Relaxed structures: SrY2Si2

A uniaxial stress strained SrY2Si2 along [001]. Positive strain is tensile. Indices refer to the conventional cell of the ordered crystal (P4mm). The atoms and the rest of the lattice relaxed, so that the only stress is the imposed one.

SrY2Si2 (P4mm), -2% uniaxial strain along [001], relaxed in PBE (GPAW):
{"group": "P4mm", "cell": {"a": 5.218, "c": 6.717}, "sites": [["Si", "1a", 0, 0, 0.2571], ["Si", "1b", 0.5, 0.5, 0.9076], ["Sr", "1b", 0.5, 0.5, 0.4592], ["Y", "2c", 0, 0.5, 0.046]]}

SrY2Si2 (P4mm), -1% uniaxial strain along [001], relaxed in PBE (GPAW):
{"group": "P4mm", "cell": {"a": 5.2, "c": 6.785}, "sites": [["Si", "1a", 0, 0, 0.2578], ["Si", "1b", 0.5, 0.5, 0.9047], ["Sr", "1b", 0.5, 0.5, 0.4596], ["Y", "2c", 0, 0.5, 0.0468]]}

SrY2Si2 (P4mm), +1% uniaxial strain along [001], relaxed in PBE (GPAW):
{"group": "P4mm", "cell": {"a": 5.164, "c": 6.922}, "sites": [["Si", "1a", 0, 0, 0.2592], ["Si", "1b", 0.5, 0.5, 0.8993], ["Sr", "1b", 0.5, 0.5, 0.4606], ["Y", "2c", 0, 0.5, 0.0484]]}

SrY2Si2 (P4mm), +2% uniaxial strain along [001], relaxed in PBE (GPAW):
{"group": "P4mm", "cell": {"a": 5.146, "c": 6.991}, "sites": [["Si", "1a", 0, 0, 0.2599], ["Si", "1b", 0.5, 0.5, 0.8968], ["Sr", "1b", 0.5, 0.5, 0.4611], ["Y", "2c", 0, 0.5, 0.049]]}

SrY2Si2 (P4mm), +2% uniaxial strain along [001], other dimensions held, relaxed in PBE (GPAW):
{"group": "P4mm", "cell": {"a": 5.182, "c": 6.991}, "sites": [["Si", "1a", 0, 0, 0.2565], ["Si", "1b", 0.5, 0.5, 0.9], ["Sr", "1b", 0.5, 0.5, 0.4616], ["Y", "2c", 0, 0.5, 0.0489]]}
